Relaxed crystal structures

NaSbSe2 (C2/c), relaxed in r2SCAN+rVV10:
{"group": "C2/c", "cell": {"a": 8.364, "b": 8.517, "c": 7.148, "beta": 123.87}, "sites": [["Na", "4e", 0, 0.636, 0.25], ["Sb", "4e", 0, 0.1004, 0.25], ["Se", "8f", 0.2311, 0.9019, 0.2385]]}

Al3SbSe4 (C2/m), relaxed in r2SCAN+rVV10:
{"group": "C2/m", "cell": {"a": 14.072, "b": 3.85, "c": 16.097, "beta": 88.77}, "sites": [["Al", "4i", 0.2133, 0, 0.1816], ["Al", "4i", 0.8518, 0, 0.3486], ["Al", "4i", 0.4644, 0, 0.1574], ["Sb", "4i", 0.8224, 0, 0.5118], ["Se", "4i", 0.329, 0, 0.0782], ["Se", "4i", 0.06, 0, 0.1138], ["Se", "4i", 0.7035, 0, 0.275], ["Se", "4i", 0.4497, 0, 0.3087]]}

MgAl2SbSe4 (P-3m1), relaxed in r2SCAN+rVV10:
{"group": "P-3m1", "cell": {"a": 3.905, "c": 30.878}, "sites": [["Sb", "2d", "1/3", "2/3", 0.0272], ["Se", "2d", "2/3", "1/3", 0.1381], ["Al", "2c", 0, 0, 0.1719], ["Se", "2c", 0, 0, 0.246], ["Mg", "2d", "2/3", "1/3", 0.2921], ["Se", "2d", "1/3", "2/3", 0.3383], ["Al", "2d", "1/3", "2/3", 0.4123], ["Se", "2d", "2/3", "1/3", 0.446]]}

CaAl2SbSe4 (P-3m1), relaxed in r2SCAN+rVV10:
{"group": "P-3m1", "cell": {"a": 3.976, "c": 31.55}, "sites": [["Sb", "2d", "1/3", "2/3", 0.0262], ["Se", "2d", "2/3", "1/3", 0.1332], ["Al", "2c", 0, 0, 0.1652], ["Se", "2c", 0, 0, 0.2374], ["Ca", "2d", "2/3", "1/3", 0.2905], ["Se", "2d", "1/3", "2/3", 0.3436], ["Al", "2d", "1/3", "2/3", 0.4158], ["Se", "2d", "2/3", "1/3", 0.4476]]}

Al3SbSe4 (C2/m), relaxed in r2SCAN+rVV10:
{"group": "C2/m", "cell": {"a": 14.084, "b": 3.832, "c": 17.479, "beta": 75.9}, "sites": [["Al", "4i", 0.1654, 0, 0.1751], ["Al", "4i", 0.7642, 0, 0.3325], ["Al", "4i", 0.4237, 0, 0.1483], ["Sb", "4i", 0.6817, 0, 0.487], ["Se", "4i", 0.307, 0, 0.0754], ["Se", "4i", 0.0318, 0, 0.1082], ["Se", "4i", 0.6322, 0, 0.2648], ["Se", "4i", 0.3716, 0, 0.2913]]}

Al3SbSe4 (P21/m), relaxed in r2SCAN+rVV10:
{"group": "P2_1/m", "cell": {"a": 6.575, "b": 3.856, "c": 17.294, "beta": 100.61}, "sites": [["Al", "2e", 0.1653, 0.75, 0.1613], ["Al", "2e", 0.6632, 0.25, 0.1641], ["Al", "2e", 0.0553, 0.25, 0.3438], ["Sb", "2e", 0.1582, 0.25, 0.4996], ["Se", "2e", 0.9684, 0.25, 0.1003], ["Se", "2e", 0.4667, 0.75, 0.0978], ["Se", "2e", 0.2418, 0.75, 0.2996], ["Se", "2e", 0.6986, 0.25, 0.2973]]}

Al3SbSe4 (C2/m), relaxed in r2SCAN+rVV10:
{"group": "C2/m", "cell": {"a": 14.057, "b": 3.845, "c": 16.845, "beta": 101.41}, "sites": [["Al", "4i", 0.1266, 0, 0.1905], ["Al", "4i", 0.8091, 0, 0.3507], ["Al", "4i", 0.3706, 0, 0.1625], ["Sb", "4i", 0.8255, 0, 0.5101], ["Se", "4i", 0.2136, 0, 0.0881], ["Se", "4i", 0.9567, 0, 0.1213], ["Se", "4i", 0.6407, 0, 0.2816], ["Se", "4i", 0.3955, 0, 0.3102]]}

Al3SbSe4 (P21/m), relaxed in r2SCAN+rVV10:
{"group": "P2_1/m", "cell": {"a": 6.231, "b": 3.836, "c": 18.318, "beta": 102.02}, "sites": [["Al", "2e", 0.9252, 0.25, 0.3434], ["Al", "2e", 0.374, 0.75, 0.2633], ["Al", "2e", 0.0973, 0.75, 0.0669], ["Sb", "2e", 0.1502, 0.25, 0.4831], ["Se", "2e", -0.0173, 0.75, 0.2656], ["Se", "2e", 0.5274, 0.25, 0.3402], ["Se", "2e", 0.4404, 0.75, 0.1444], ["Se", "2e", 0.853, 0.25, 0.0631]]}

Al3SbSe4 (P21/m), relaxed in r2SCAN+rVV10:
{"group": "P2_1/m", "cell": {"a": 5.462, "b": 3.862, "c": 19.842, "beta": 95.44}, "sites": [["Al", "2e", 0.5683, 0.25, 0.3572], ["Al", "2e", 1.0366, 0.75, 0.2466], ["Al", "2e", 0.9951, 0.75, 0.0634], ["Sb", "2e", 0.3344, 0.25, 0.4698], ["Se", "2e", 0.8448, 0.75, 0.3521], ["Se", "2e", 0.3105, 0.25, 0.2494], ["Se", "2e", 0.7529, 0.75, 0.1528], ["Se", "2e", 0.2573, 0.25, 0.0459]]}

Al3SbSe4 (Pnma), relaxed in r2SCAN+rVV10:
{"group": "Pnma", "cell": {"a": 39.098, "b": 3.868, "c": 5.462}, "sites": [["Al", "4c", 0.0721, 0.25, 0.1163], ["Al", "4c", 0.1284, 0.75, 0.6234], ["Al", "4c", 0.2228, 0.75, 0.6226], ["Sb", "4c", 0.0152, 0.25, 0.8446], ["Se", "4c", 0.0751, 0.75, 0.3939], ["Se", "4c", 0.1265, 0.25, 0.895], ["Se", "4c", 0.1755, 0.75, 0.3684], ["Se", "4c", 0.224, 0.25, 0.8937]]}

Al3SbSe4 (P21/m), relaxed in r2SCAN+rVV10:
{"group": "P2_1/m", "cell": {"a": 5.515, "b": 3.849, "c": 20.481, "beta": 100.46}, "sites": [["Al", "2e", 0.2788, 0.25, 0.3639], ["Al", "2e", 0.1307, 0.75, 0.2379], ["Al", "2e", 0.0117, 0.75, 0.0618], ["Sb", "2e", 0.6346, 0.25, 0.4707], ["Se", "2e", 0.9951, 0.75, 0.3457], ["Se", "2e", 0.4097, 0.25, 0.2543], ["Se", "2e", 0.8037, 0.75, 0.1499], ["Se", "2e", 0.2696, 0.25, 0.0458]]}
